Relaxed structures from a DFT study of these cases:
- Mo(CO)6 adsorbed on amorphous InGaZnO4 with 6.9 OH per nm²
- the reaction Mo(CO)6 → Mo(CO)5* + CO on amorphous InGaZnO4 with 6.9 OH per nm²

They can include metastable forms and reference structures, such as a clean host or a free molecule. Learned potentials proposed many of the starting structures, and made any amorphous part.

A slab (C6Ga12H14In12MoO61Zn12), relaxed in r2SCAN+rVV10 with the first 49 atoms held:
118
Lattice="10.829 0 0 0.3179 10.7511 0 0 0 32.5" pbc="T T F"
H 6.159 1.301 6.038
H 9.985 6.903 6
O 6.706 1.677 6.732
H 1.832 8.44 6.737
O 10.09 6.826 6.95
O 8.868 9.608 7.05
H 6.772 5.285 7.134
O 2.513 8.651 7.381
H 3.297 10.146 7.561
Zn 3.717 7.121 7.902
Zn 6.086 3.032 8.03
O 6.423 4.947 7.963
O 2.601 5.678 8.016
In 7.698 0.346 8.124
Zn 0.766 6.134 8.088
Ga 9.493 8.29 8.071
O 3.888 10.652 8.162
O 5.386 7.717 8.442
O 4.489 2.702 9.114
O 0.259 7.92 9.051
O 1.716 3.176 9.243
Zn 1.709 9.127 9.236
Ga 4.83 9.322 9.173
O 7.258 2.042 9.269
In 2.622 1.39 9.402
H 9.552 5.044 9.396
O 10.501 5.272 9.447
O 6.345 10.305 9.376
O 8.415 7.617 9.45
In 3.377 4.463 9.578
In 6.727 6.307 9.645
O 9.246 10.39 9.787
O 0.994 0.127 9.881
O 3.435 8.628 10.243
In 5.629 1.426 10.6
O 8.09 4.944 10.619
O 4.987 5.459 10.582
Ga 10.218 0.599 10.681
O 9.913 2.411 10.734
Zn 8.079 2.971 10.749
In 10.23 7.105 10.838
In 7.68 9.351 10.783
In 0.573 3.853 10.89
O 3.678 0.929 11.12
O 2.184 5.177 11.183
Zn 4.381 7.154 11.381
O 6.286 7.765 11.385
O 6.467 2.804 11.964
Zn 2.419 8.978 11.968
O 0.556 8.512 11.88
O 6.577 0.072 11.975
O 1.537 2.357 12.132
O 10.405 5.543 12.208
Zn 5.684 4.574 12.28
Ga 8.683 4.992 12.432
O 9.958 0.336 12.522
O 8.751 8.312 12.481
Ga 2.894 1.194 12.866
O 3.31 7.329 12.905
Ga 7.086 7.54 13.069
Ga 10.274 9.331 13.104
O 8.908 3.313 13.182
O 7.184 5.717 13.213
In 2.324 5.434 13.274
O 3.047 10.115 13.315
In 10.737 2.169 13.445
In 6.545 1.254 13.608
O 4.269 4.604 13.634
O 4.447 1.655 13.89
O 6.013 8.427 14.236
Zn 4.097 8.616 14.165
O 1.59 1.313 14.476
O 0.978 4.082 14.51
Ga 4.752 3.256 14.751
O 1.368 6.609 14.817
O 10.776 9.573 14.852
O 6.617 2.954 15.012
Ga 8.416 3.406 14.988
O 7.426 0.004 15.052
Zn 1.848 10.261 15.139
H 1.875 7.292 15.295
O 9.72 2.133 15.426
O 9.141 5.004 15.504
Ga 0.234 5.399 15.727
Ga 6.905 9.227 15.654
Zn 9.189 0.336 15.775
O 2.95 8.775 15.776
O 8.233 8.012 15.981
In 1.535 2.603 16.068
O 3.654 3.214 16.275
Zn 10.205 8.521 16.442
O 4.459 6.224 16.513
H 3.589 9.029 16.462
H 3.643 4.068 16.724
Ga 8.545 6.346 16.675
O 5.547 9.512 16.845
O 10.372 6.702 16.964
O 1.319 0.788 17.096
O 1.033 4.337 17.142
H 5.66 10.349 17.305
O 9.967 10.179 17.424
C 4.414 6.507 17.622
H 10.816 10.6 17.647
H 1.917 0.608 17.827
O 7.329 5.687 17.823
H 0.695 4.461 18.034
H 7.56 4.799 18.111
O 2.985 9.752 19.086
C 3.455 8.724 19.275
O 7.195 8.358 19.418
C 6.186 7.837 19.483
Mo 4.329 6.916 19.629
C 2.501 6.023 19.775
C 5.275 5.118 19.95
O 1.478 5.517 19.874
O 5.806 4.119 20.102
C 4.289 7.278 21.653
O 4.26 7.472 22.777

A slab (C6Ga12H14In12MoO61Zn12), relaxed in r2SCAN+rVV10 with the first 49 atoms held:
118
Lattice="10.829 0 0 0.3179 10.7511 0 0 0 32.5" pbc="T T F"
H 6.159 1.301 6.038
H 9.985 6.903 6
O 6.706 1.677 6.732
H 1.832 8.44 6.737
O 10.09 6.826 6.95
O 8.868 9.608 7.05
H 6.772 5.285 7.134
O 2.513 8.651 7.381
H 3.297 10.146 7.561
Zn 3.717 7.121 7.902
Zn 6.086 3.032 8.03
O 6.423 4.947 7.963
O 2.601 5.678 8.016
In 7.698 0.346 8.124
Zn 0.766 6.134 8.088
Ga 9.493 8.29 8.071
O 3.888 10.652 8.162
O 5.386 7.717 8.442
O 4.489 2.702 9.114
O 0.259 7.92 9.051
O 1.716 3.176 9.243
Zn 1.709 9.127 9.236
Ga 4.83 9.322 9.173
O 7.258 2.042 9.269
In 2.622 1.39 9.402
H 9.552 5.044 9.396
O 10.501 5.272 9.447
O 6.345 10.305 9.376
O 8.415 7.617 9.45
In 3.377 4.463 9.578
In 6.727 6.307 9.645
O 9.246 10.39 9.787
O 0.994 0.127 9.881
O 3.435 8.628 10.243
In 5.629 1.426 10.6
O 8.09 4.944 10.619
O 4.987 5.459 10.582
Ga 10.218 0.599 10.681
O 9.913 2.411 10.734
Zn 8.079 2.971 10.749
In 10.23 7.105 10.838
In 7.68 9.351 10.783
In 0.573 3.853 10.89
O 3.678 0.929 11.12
O 2.184 5.177 11.183
Zn 4.381 7.154 11.381
O 6.286 7.765 11.385
O 6.467 2.804 11.964
Zn 2.419 8.978 11.968
O 0.567 8.505 11.879
O 6.586 0.079 11.967
O 1.534 2.358 12.127
O 10.398 5.537 12.213
Zn 5.674 4.577 12.291
Ga 8.674 4.983 12.434
O 8.773 8.32 12.426
O 9.954 0.343 12.517
Ga 2.888 1.195 12.857
O 3.303 7.322 12.907
Ga 7.128 7.552 13.096
Ga 10.277 9.336 13.08
O 8.901 3.304 13.199
O 7.18 5.72 13.216
In 2.309 5.435 13.278
O 3.03 10.116 13.323
In 10.735 2.169 13.438
In 6.535 1.255 13.596
O 4.248 4.583 13.647
O 4.442 1.639 13.868
Zn 4.095 8.619 14.149
O 5.995 8.508 14.177
O 1.602 1.339 14.474
O 0.96 4.082 14.524
Ga 4.721 3.226 14.755
O 1.333 6.607 14.823
O 10.823 9.632 14.815
O 7.437 0.041 15.049
O 6.588 2.94 15.019
Ga 8.389 3.355 15.002
Zn 1.885 10.293 15.151
H 1.869 7.277 15.291
O 9.737 2.121 15.438
O 8.378 7.911 15.355
Ga 7.04 9.183 15.546
O 9.102 4.923 15.576
Ga 0.2 5.374 15.735
Zn 9.223 0.335 15.777
O 2.947 8.76 15.764
In 1.473 2.59 16.088
Zn 10.254 8.445 16.22
O 3.623 3.075 16.271
O 4.182 6.191 16.423
Ga 8.481 6.419 16.468
H 3.492 8.869 16.552
O 10.3 6.699 16.915
H 3.803 3.704 16.979
O 1.244 0.736 17.062
O 6.031 9.009 17.06
O 0.947 4.311 17.189
O 9.667 9.961 17.345
C 4.171 5.922 17.533
H 6.65 7.179 17.537
O 7.09 6.31 17.584
H 6.337 9.59 17.764
H 1.775 0.615 17.856
H 10.379 10.312 17.891
H 0.401 4.31 17.981
O 6.821 3.738 19.189
C 5.892 4.386 19.312
O 2.495 2.761 19.351
C 3.083 3.747 19.374
Mo 4.147 5.475 19.543
C 2.395 6.537 19.679
O 1.421 7.129 19.731
C 5.248 7.19 19.891
O 5.842 8.132 20.132
C 4.162 5.151 21.568
O 4.172 4.982 22.697

A slab (C6Ga12H14In12MoO61Zn12), relaxed in r2SCAN+rVV10 with the first 49 atoms held:
118
Lattice="10.829 0 0 0.3179 10.7511 0 0 0 32.5" pbc="T T F"
H 6.159 1.301 6.038
H 9.985 6.903 6
O 6.706 1.677 6.732
H 1.832 8.44 6.737
O 10.09 6.826 6.95
O 8.868 9.608 7.05
H 6.772 5.285 7.134
O 2.513 8.651 7.381
H 3.297 10.146 7.561
Zn 3.717 7.121 7.902
Zn 6.086 3.032 8.03
O 6.423 4.947 7.963
O 2.601 5.678 8.016
In 7.698 0.346 8.124
Zn 0.766 6.134 8.088
Ga 9.493 8.29 8.071
O 3.888 10.652 8.162
O 5.386 7.717 8.442
O 4.489 2.702 9.114
O 0.259 7.92 9.051
O 1.716 3.176 9.243
Zn 1.709 9.127 9.236
Ga 4.83 9.322 9.173
O 7.258 2.042 9.269
In 2.622 1.39 9.402
H 9.552 5.044 9.396
O 10.501 5.272 9.447
O 6.345 10.305 9.376
O 8.415 7.617 9.45
In 3.377 4.463 9.578
In 6.727 6.307 9.645
O 9.246 10.39 9.787
O 0.994 0.127 9.881
O 3.435 8.628 10.243
In 5.629 1.426 10.6
O 8.09 4.944 10.619
O 4.987 5.459 10.582
Ga 10.218 0.599 10.681
O 9.913 2.411 10.734
Zn 8.079 2.971 10.749
In 10.23 7.105 10.838
In 7.68 9.351 10.783
In 0.573 3.853 10.89
O 3.678 0.929 11.12
O 2.184 5.177 11.183
Zn 4.381 7.154 11.381
O 6.286 7.765 11.385
O 6.467 2.804 11.964
Zn 2.419 8.978 11.968
O 0.555 8.511 11.889
O 6.587 0.075 11.973
O 1.538 2.357 12.112
O 10.402 5.543 12.209
Zn 5.676 4.571 12.283
Ga 8.682 4.986 12.431
O 9.96 0.341 12.526
O 8.753 8.314 12.486
Ga 2.893 1.187 12.866
O 3.306 7.321 12.902
Ga 7.088 7.534 13.065
Ga 10.275 9.338 13.104
O 8.911 3.311 13.193
O 7.184 5.711 13.213
In 2.316 5.432 13.276
O 3.056 10.106 13.318
In 10.749 2.18 13.441
In 6.547 1.254 13.607
O 4.261 4.595 13.636
O 4.455 1.645 13.884
O 6.012 8.421 14.224
Zn 4.094 8.611 14.168
O 1.618 1.326 14.443
O 0.964 4.072 14.512
Ga 4.74 3.244 14.751
O 1.341 6.605 14.814
O 10.762 9.599 14.864
O 6.612 2.949 15.017
Ga 8.411 3.396 14.997
O 7.422 0.003 15.06
Zn 1.868 10.29 15.197
H 1.864 7.285 15.287
O 9.724 2.128 15.437
O 9.125 4.991 15.538
Ga 6.894 9.22 15.644
Zn 9.205 0.325 15.747
Ga 0.224 5.381 15.733
O 2.913 8.719 15.752
O 8.221 8.001 15.981
In 1.515 2.571 16.074
O 3.633 3.185 16.264
Zn 10.22 8.481 16.372
H 3.516 8.936 16.48
O 4.436 6.156 16.556
H 3.632 4.026 16.736
Ga 8.535 6.343 16.697
O 5.531 9.502 16.826
O 1.44 0.702 16.995
O 10.371 6.693 16.975
O 1.016 4.309 17.143
H 5.493 10.419 17.116
O 10.003 10.15 17.412
H 0.704 0.453 17.572
C 4.346 6.432 17.664
O 7.331 5.765 17.895
H 0.699 4.428 18.043
H 9.347 10.087 18.112
H 7.564 4.904 18.254
O 2.268 9.348 19.077
C 2.986 8.483 19.267
C 5.932 7.985 19.505
O 6.902 8.581 19.461
Mo 4.192 6.863 19.662
C 2.502 5.741 19.845
O 1.548 5.115 19.964
C 5.339 5.208 20.054
O 5.963 4.274 20.263
C 4.11 7.299 21.668
O 4.066 7.541 22.783

A slab (C6Ga12H14In12MoO61Zn12), relaxed in r2SCAN+rVV10 with the first 49 atoms held:
118
Lattice="10.829 0 0 0.3179 10.7511 0 0 0 32.5" pbc="T T F"
H 6.159 1.301 6.038
H 9.985 6.903 6
O 6.706 1.677 6.732
H 1.832 8.44 6.737
O 10.09 6.826 6.95
O 8.868 9.608 7.05
H 6.772 5.285 7.134
O 2.513 8.651 7.381
H 3.297 10.146 7.561
Zn 3.717 7.121 7.902
Zn 6.086 3.032 8.03
O 6.423 4.947 7.963
O 2.601 5.678 8.016
In 7.698 0.346 8.124
Zn 0.766 6.134 8.088
Ga 9.493 8.29 8.071
O 3.888 10.652 8.162
O 5.386 7.717 8.442
O 4.489 2.702 9.114
O 0.259 7.92 9.051
O 1.716 3.176 9.243
Zn 1.709 9.127 9.236
Ga 4.83 9.322 9.173
O 7.258 2.042 9.269
In 2.622 1.39 9.402
H 9.552 5.044 9.396
O 10.501 5.272 9.447
O 6.345 10.305 9.376
O 8.415 7.617 9.45
In 3.377 4.463 9.578
In 6.727 6.307 9.645
O 9.246 10.39 9.787
O 0.994 0.127 9.881
O 3.435 8.628 10.243
In 5.629 1.426 10.6
O 8.09 4.944 10.619
O 4.987 5.459 10.582
Ga 10.218 0.599 10.681
O 9.913 2.411 10.734
Zn 8.079 2.971 10.749
In 10.23 7.105 10.838
In 7.68 9.351 10.783
In 0.573 3.853 10.89
O 3.678 0.929 11.12
O 2.184 5.177 11.183
Zn 4.381 7.154 11.381
O 6.286 7.765 11.385
O 6.467 2.804 11.964
Zn 2.419 8.978 11.968
O 0.567 8.505 11.879
O 6.586 0.077 11.971
O 1.539 2.36 12.116
O 10.398 5.535 12.212
Zn 5.676 4.578 12.291
Ga 8.677 4.973 12.437
O 8.771 8.321 12.428
O 9.961 0.347 12.521
Ga 2.892 1.192 12.862
O 3.297 7.317 12.901
Ga 7.128 7.545 13.09
Ga 10.276 9.339 13.075
O 8.908 3.298 13.206
O 7.184 5.716 13.216
In 2.299 5.431 13.276
O 3.048 10.108 13.325
In 10.754 2.18 13.445
In 6.536 1.259 13.596
O 4.256 4.608 13.655
O 4.446 1.644 13.881
Zn 4.099 8.608 14.147
O 6.002 8.494 14.185
O 1.636 1.343 14.451
O 0.957 4.06 14.532
Ga 4.724 3.239 14.753
O 1.317 6.587 14.823
O 10.809 9.628 14.815
O 6.591 2.94 15.002
Ga 8.395 3.339 15.012
O 7.43 0.042 15.064
Zn 1.888 10.296 15.172
H 1.859 7.279 15.264
O 9.743 2.104 15.447
O 8.388 7.898 15.373
Ga 7.055 9.17 15.547
O 9.11 4.908 15.58
Zn 9.232 0.306 15.744
O 2.883 8.675 15.705
Ga 0.206 5.349 15.75
In 1.49 2.553 16.1
Zn 10.294 8.406 16.203
O 3.616 3.188 16.27
Ga 8.476 6.396 16.471
H 3.31 8.673 16.568
H 3.626 4.011 16.773
O 10.295 6.677 16.936
O 1.408 0.655 16.988
O 6.175 9.019 17.133
O 0.988 4.291 17.187
O 9.94 10.003 17.342
O 3.822 6.45 17.544
H 0.672 0.412 17.565
O 7.067 6.231 17.561
H 6.652 7.108 17.626
H 6.045 9.854 17.589
H 0.516 4.322 18.025
H 9.278 9.911 18.032
O 6.929 3.15 18.111
C 4.182 5.814 18.424
C 6.149 3.682 18.75
O 2.431 2.582 19.383
C 3.3 3.302 19.578
Mo 4.793 4.636 19.985
C 6.265 6.013 20.448
O 7.059 6.778 20.736
C 3.513 5.621 21.242
C 5.408 3.443 21.541
O 2.801 6.171 21.947
O 5.745 2.776 22.404

A slab (C6Ga12H14In12MoO61Zn12), relaxed in r2SCAN+rVV10 with the first 49 atoms held:
118
Lattice="10.829 0 0 0.3179 10.7511 0 0 0 32.5" pbc="T T F"
H 6.159 1.301 6.038
H 9.985 6.903 6
O 6.706 1.677 6.732
H 1.832 8.44 6.737
O 10.09 6.826 6.95
O 8.868 9.608 7.05
H 6.772 5.285 7.134
O 2.513 8.651 7.381
H 3.297 10.146 7.561
Zn 3.717 7.121 7.902
Zn 6.086 3.032 8.03
O 6.423 4.947 7.963
O 2.601 5.678 8.016
In 7.698 0.346 8.124
Zn 0.766 6.134 8.088
Ga 9.493 8.29 8.071
O 3.888 10.652 8.162
O 5.386 7.717 8.442
O 4.489 2.702 9.114
O 0.259 7.92 9.051
O 1.716 3.176 9.243
Zn 1.709 9.127 9.236
Ga 4.83 9.322 9.173
O 7.258 2.042 9.269
In 2.622 1.39 9.402
H 9.552 5.044 9.396
O 10.501 5.272 9.447
O 6.345 10.305 9.376
O 8.415 7.617 9.45
In 3.377 4.463 9.578
In 6.727 6.307 9.645
O 9.246 10.39 9.787
O 0.994 0.127 9.881
O 3.435 8.628 10.243
In 5.629 1.426 10.6
O 8.09 4.944 10.619
O 4.987 5.459 10.582
Ga 10.218 0.599 10.681
O 9.913 2.411 10.734
Zn 8.079 2.971 10.749
In 10.23 7.105 10.838
In 7.68 9.351 10.783
In 0.573 3.853 10.89
O 3.678 0.929 11.12
O 2.184 5.177 11.183
Zn 4.381 7.154 11.381
O 6.286 7.765 11.385
O 6.467 2.804 11.964
Zn 2.419 8.978 11.968
O 0.565 8.505 11.882
O 6.59 0.079 11.971
O 1.537 2.359 12.114
O 10.399 5.539 12.212
Zn 5.672 4.574 12.29
Ga 8.678 4.978 12.433
O 8.769 8.318 12.439
O 9.959 0.344 12.522
Ga 2.892 1.19 12.862
O 3.299 7.316 12.904
Ga 7.122 7.538 13.079
Ga 10.279 9.337 13.084
O 8.908 3.309 13.209
O 7.184 5.712 13.216
In 2.305 5.428 13.279
O 3.048 10.106 13.323
In 10.749 2.181 13.441
In 6.535 1.259 13.599
O 4.252 4.59 13.645
O 4.448 1.64 13.879
O 6.005 8.477 14.178
Zn 4.099 8.607 14.152
O 1.627 1.337 14.446
O 0.948 4.068 14.523
Ga 4.721 3.233 14.759
O 1.338 6.588 14.838
O 10.811 9.626 14.826
O 6.594 2.941 15.015
Ga 8.396 3.36 15.012
O 7.42 0.034 15.066
Zn 1.893 10.295 15.179
H 1.878 7.262 15.3
O 9.737 2.111 15.441
O 8.387 7.916 15.463
O 9.102 4.922 15.617
Ga 7.031 9.166 15.55
Zn 9.221 0.312 15.729
Ga 0.207 5.354 15.754
O 2.936 8.716 15.751
In 1.487 2.551 16.09
Zn 10.299 8.429 16.248
O 3.607 3.156 16.267
Ga 8.502 6.408 16.549
O 4.22 6.095 16.649
H 3.456 8.857 16.551
H 3.631 3.978 16.769
O 1.418 0.667 17.006
O 10.335 6.685 16.954
O 5.991 9.044 17.044
O 0.986 4.282 17.178
O 9.949 10.049 17.343
H 0.657 0.407 17.545
H 6.036 9.824 17.604
O 7.16 6.289 17.726
H 6.694 7.14 17.698
C 4.101 6.328 17.764
H 0.526 4.304 18.022
H 9.336 9.981 18.078
O 1.439 8.657 18.966
C 2.275 7.942 19.27
Mo 3.809 6.665 19.765
C 2.5 5.102 19.904
C 5.119 8.249 19.859
O 5.831 9.127 20.017
O 1.767 4.236 20.057
C 5.379 5.385 20.169
O 6.231 4.666 20.398
C 3.492 6.964 21.772
O 3.32 7.126 22.888

A slab (C6Ga12H14In12MoO61Zn12), relaxed in r2SCAN+rVV10 with the first 49 atoms held:
118
Lattice="10.829 0 0 0.3179 10.7511 0 0 0 32.5" pbc="T T F"
H 6.159 1.301 6.038
H 9.985 6.903 6
O 6.706 1.677 6.732
H 1.832 8.44 6.737
O 10.09 6.826 6.95
O 8.868 9.608 7.05
H 6.772 5.285 7.134
O 2.513 8.651 7.381
H 3.297 10.146 7.561
Zn 3.717 7.121 7.902
Zn 6.086 3.032 8.03
O 6.423 4.947 7.963
O 2.601 5.678 8.016
In 7.698 0.346 8.124
Zn 0.766 6.134 8.088
Ga 9.493 8.29 8.071
O 3.888 10.652 8.162
O 5.386 7.717 8.442
O 4.489 2.702 9.114
O 0.259 7.92 9.051
O 1.716 3.176 9.243
Zn 1.709 9.127 9.236
Ga 4.83 9.322 9.173
O 7.258 2.042 9.269
In 2.622 1.39 9.402
H 9.552 5.044 9.396
O 10.501 5.272 9.447
O 6.345 10.305 9.376
O 8.415 7.617 9.45
In 3.377 4.463 9.578
In 6.727 6.307 9.645
O 9.246 10.39 9.787
O 0.994 0.127 9.881
O 3.435 8.628 10.243
In 5.629 1.426 10.6
O 8.09 4.944 10.619
O 4.987 5.459 10.582
Ga 10.218 0.599 10.681
O 9.913 2.411 10.734
Zn 8.079 2.971 10.749
In 10.23 7.105 10.838
In 7.68 9.351 10.783
In 0.573 3.853 10.89
O 3.678 0.929 11.12
O 2.184 5.177 11.183
Zn 4.381 7.154 11.381
O 6.286 7.765 11.385
O 6.467 2.804 11.964
Zn 2.419 8.978 11.968
O 0.565 8.505 11.882
O 6.589 0.079 11.971
O 1.537 2.36 12.115
O 10.399 5.539 12.212
Zn 5.673 4.574 12.291
Ga 8.678 4.979 12.433
O 8.769 8.318 12.44
O 9.959 0.344 12.522
Ga 2.892 1.19 12.862
O 3.299 7.316 12.904
Ga 7.121 7.538 13.078
Ga 10.279 9.337 13.084
O 8.908 3.31 13.209
O 7.184 5.712 13.216
In 2.306 5.428 13.28
O 3.049 10.106 13.323
In 10.749 2.18 13.441
In 6.535 1.259 13.599
O 4.253 4.592 13.646
O 4.447 1.641 13.879
O 6.005 8.475 14.18
Zn 4.099 8.606 14.152
O 1.627 1.337 14.446
O 0.949 4.068 14.525
Ga 4.722 3.233 14.759
O 1.341 6.588 14.84
O 10.812 9.626 14.826
O 6.594 2.94 15.015
Ga 8.396 3.361 15.012
O 7.42 0.033 15.064
Zn 1.894 10.295 15.179
H 1.88 7.263 15.301
O 9.736 2.112 15.441
O 8.388 7.917 15.467
O 9.103 4.923 15.62
Ga 7.031 9.165 15.551
Zn 9.22 0.313 15.726
Ga 0.209 5.354 15.756
O 2.937 8.717 15.752
In 1.489 2.551 16.091
O 3.608 3.158 16.267
Zn 10.298 8.43 16.25
Ga 8.503 6.408 16.552
H 3.457 8.859 16.552
O 4.21 6.091 16.682
H 3.629 3.984 16.763
O 1.418 0.667 17.008
O 10.337 6.686 16.955
O 5.991 9.047 17.045
O 0.987 4.282 17.181
O 9.949 10.053 17.342
H 0.653 0.408 17.54
H 6.041 9.826 17.606
O 7.164 6.287 17.732
H 6.697 7.138 17.705
C 4.095 6.339 17.794
H 0.526 4.303 18.024
H 9.335 9.987 18.076
O 1.381 8.63 18.975
C 2.234 7.934 19.276
Mo 3.791 6.696 19.789
C 2.518 5.104 19.922
C 5.076 8.303 19.864
O 5.775 9.195 20.004
O 1.806 4.219 20.065
C 5.377 5.446 20.228
O 6.235 4.744 20.481
C 3.433 7.015 21.786
O 3.219 7.185 22.894

A slab (C5Ga12H14In12MoO60Zn12), relaxed in r2SCAN+rVV10 with the first 49 atoms held:
116
Lattice="10.829 0 0 0.3179 10.7511 0 0 0 32.5" pbc="T T F"
H 6.159 1.301 6.038
H 9.985 6.903 6
O 6.706 1.677 6.732
H 1.832 8.44 6.737
O 10.09 6.826 6.95
O 8.868 9.608 7.05
H 6.772 5.285 7.134
O 2.513 8.651 7.381
H 3.297 10.146 7.561
Zn 3.717 7.121 7.902
Zn 6.086 3.032 8.03
O 6.423 4.947 7.963
O 2.601 5.678 8.016
In 7.698 0.346 8.124
Zn 0.766 6.134 8.088
Ga 9.493 8.29 8.071
O 3.888 10.652 8.162
O 5.386 7.717 8.442
O 4.489 2.702 9.114
O 0.259 7.92 9.051
O 1.716 3.176 9.243
Zn 1.709 9.127 9.236
Ga 4.83 9.322 9.173
O 7.258 2.042 9.269
In 2.622 1.39 9.402
H 9.552 5.044 9.396
O 10.501 5.272 9.447
O 6.345 10.305 9.376
O 8.415 7.617 9.45
In 3.377 4.463 9.578
In 6.727 6.307 9.645
O 9.246 10.39 9.787
O 0.994 0.127 9.881
O 3.435 8.628 10.243
In 5.629 1.426 10.6
O 8.09 4.944 10.619
O 4.987 5.459 10.582
Ga 10.218 0.599 10.681
O 9.913 2.411 10.734
Zn 8.079 2.971 10.749
In 10.23 7.105 10.838
In 7.68 9.351 10.783
In 0.573 3.853 10.89
O 3.678 0.929 11.12
O 2.184 5.177 11.183
Zn 4.381 7.154 11.381
O 6.286 7.765 11.385
O 6.467 2.804 11.964
Zn 2.419 8.978 11.968
O 0.56 8.513 11.877
O 6.595 0.078 11.966
O 1.534 2.36 12.123
O 10.394 5.542 12.212
Zn 5.668 4.568 12.283
Ga 8.671 4.985 12.433
O 8.761 8.327 12.447
O 9.96 0.358 12.523
Ga 2.897 1.187 12.861
O 3.309 7.314 12.911
Ga 7.111 7.547 13.087
Ga 10.273 9.35 13.075
O 8.923 3.336 13.236
O 7.175 5.719 13.221
In 2.301 5.426 13.279
O 3.036 10.104 13.329
In 10.762 2.189 13.471
In 6.562 1.254 13.592
O 4.215 4.511 13.591
O 4.47 1.596 13.86
O 6.007 8.49 14.213
Zn 4.09 8.606 14.17
O 1.659 1.364 14.464
O 0.948 4.059 14.56
Ga 4.721 3.192 14.733
O 1.296 6.597 14.797
O 10.805 9.648 14.814
O 6.596 2.948 14.983
Ga 8.398 3.357 15.034
O 7.439 0.032 15.068
H 1.851 7.273 15.244
Zn 1.883 10.322 15.174
O 9.731 2.105 15.444
O 8.402 7.876 15.446
Ga 7.08 9.163 15.558
O 9.085 4.891 15.739
O 2.867 8.713 15.731
Zn 9.227 0.32 15.772
Ga 0.239 5.345 15.788
O 4.338 6.244 15.85
In 1.546 2.559 16.131
Zn 10.355 8.428 16.211
O 3.67 3.048 16.265
Ga 8.574 6.434 16.589
H 3.269 8.752 16.605
C 4.799 5.851 16.827
O 1.407 0.665 17.009
H 3.928 3.618 17.005
O 10.394 6.706 16.962
O 1.028 4.289 17.185
O 6.275 8.994 17.194
O 9.963 10.012 17.352
H 0.658 0.428 17.572
H 6.111 9.821 17.656
H 6.993 7.517 17.845
O 7.37 6.612 17.947
O 6.992 2.567 17.977
C 6.504 3.595 18.132
H 0.837 4.423 18.117
H 9.324 9.925 18.064
Mo 5.596 5.366 18.626
C 4.003 4.386 19.205
C 4.644 7.056 19.28
O 3.04 3.831 19.538
O 4.039 7.956 19.645
C 6.421 5.135 20.502
O 6.838 5.009 21.557

A slab (C5Ga12H14In12MoO60Zn12), relaxed in r2SCAN+rVV10 with the first 49 atoms held:
116
Lattice="10.829 0 0 0.3179 10.7511 0 0 0 32.5" pbc="T T F"
H 6.159 1.301 6.038
H 9.985 6.903 6
O 6.706 1.677 6.732
H 1.832 8.44 6.737
O 10.09 6.826 6.95
O 8.868 9.608 7.05
H 6.772 5.285 7.134
O 2.513 8.651 7.381
H 3.297 10.146 7.561
Zn 3.717 7.121 7.902
Zn 6.086 3.032 8.03
O 6.423 4.947 7.963
O 2.601 5.678 8.016
In 7.698 0.346 8.124
Zn 0.766 6.134 8.088
Ga 9.493 8.29 8.071
O 3.888 10.652 8.162
O 5.386 7.717 8.442
O 4.489 2.702 9.114
O 0.259 7.92 9.051
O 1.716 3.176 9.243
Zn 1.709 9.127 9.236
Ga 4.83 9.322 9.173
O 7.258 2.042 9.269
In 2.622 1.39 9.402
H 9.552 5.044 9.396
O 10.501 5.272 9.447
O 6.345 10.305 9.376
O 8.415 7.617 9.45
In 3.377 4.463 9.578
In 6.727 6.307 9.645
O 9.246 10.39 9.787
O 0.994 0.127 9.881
O 3.435 8.628 10.243
In 5.629 1.426 10.6
O 8.09 4.944 10.619
O 4.987 5.459 10.582
Ga 10.218 0.599 10.681
O 9.913 2.411 10.734
Zn 8.079 2.971 10.749
In 10.23 7.105 10.838
In 7.68 9.351 10.783
In 0.573 3.853 10.89
O 3.678 0.929 11.12
O 2.184 5.177 11.183
Zn 4.381 7.154 11.381
O 6.286 7.765 11.385
O 6.467 2.804 11.964
Zn 2.419 8.978 11.968
O 0.567 8.502 11.884
O 6.585 0.075 11.973
O 1.539 2.357 12.112
O 10.399 5.538 12.213
Zn 5.675 4.577 12.294
Ga 8.678 4.976 12.435
O 8.771 8.325 12.425
O 9.963 0.345 12.519
Ga 2.893 1.192 12.862
O 3.296 7.315 12.903
Ga 7.129 7.549 13.089
Ga 10.277 9.34 13.079
O 8.909 3.296 13.191
O 7.188 5.719 13.221
In 2.3 5.427 13.277
O 3.044 10.107 13.327
In 10.759 2.174 13.444
In 6.528 1.259 13.596
O 4.258 4.609 13.66
O 4.446 1.652 13.873
Zn 4.091 8.61 14.146
O 5.993 8.491 14.187
O 1.642 1.343 14.452
O 0.966 4.058 14.524
Ga 4.723 3.241 14.761
O 1.324 6.587 14.833
O 10.806 9.636 14.82
O 6.593 2.948 14.998
Ga 8.398 3.325 14.994
O 7.412 0.042 15.077
Zn 1.886 10.3 15.176
H 1.867 7.272 15.281
O 8.387 7.901 15.323
O 9.744 2.097 15.423
Ga 7.049 9.169 15.541
O 9.122 4.893 15.56
O 2.898 8.681 15.729
Zn 9.205 0.324 15.777
Ga 0.227 5.335 15.759
In 1.512 2.554 16.103
Zn 10.316 8.419 16.21
O 3.626 3.134 16.269
Ga 8.504 6.403 16.384
H 3.334 8.74 16.585
O 10.286 6.683 16.921
O 1.412 0.659 16.999
H 3.73 3.807 16.952
O 6.208 8.888 17.138
O 0.98 4.277 17.175
O 9.944 10.004 17.342
O 7.067 6.233 17.476
H 0.66 0.417 17.555
H 6.635 7.105 17.576
H 6.157 9.656 17.713
O 7.594 2.051 17.854
H 0.615 4.372 18.062
H 9.328 9.956 18.077
C 7.382 3.107 18.267
O 3.945 4.45 18.953
C 5.075 4.63 19.075
Mo 7.091 4.843 19.275
C 9.116 4.884 19.497
O 10.247 4.773 19.679
C 6.876 6.458 20.539
C 7.034 3.694 20.867
O 6.774 7.297 21.308
O 6.997 3.015 21.797
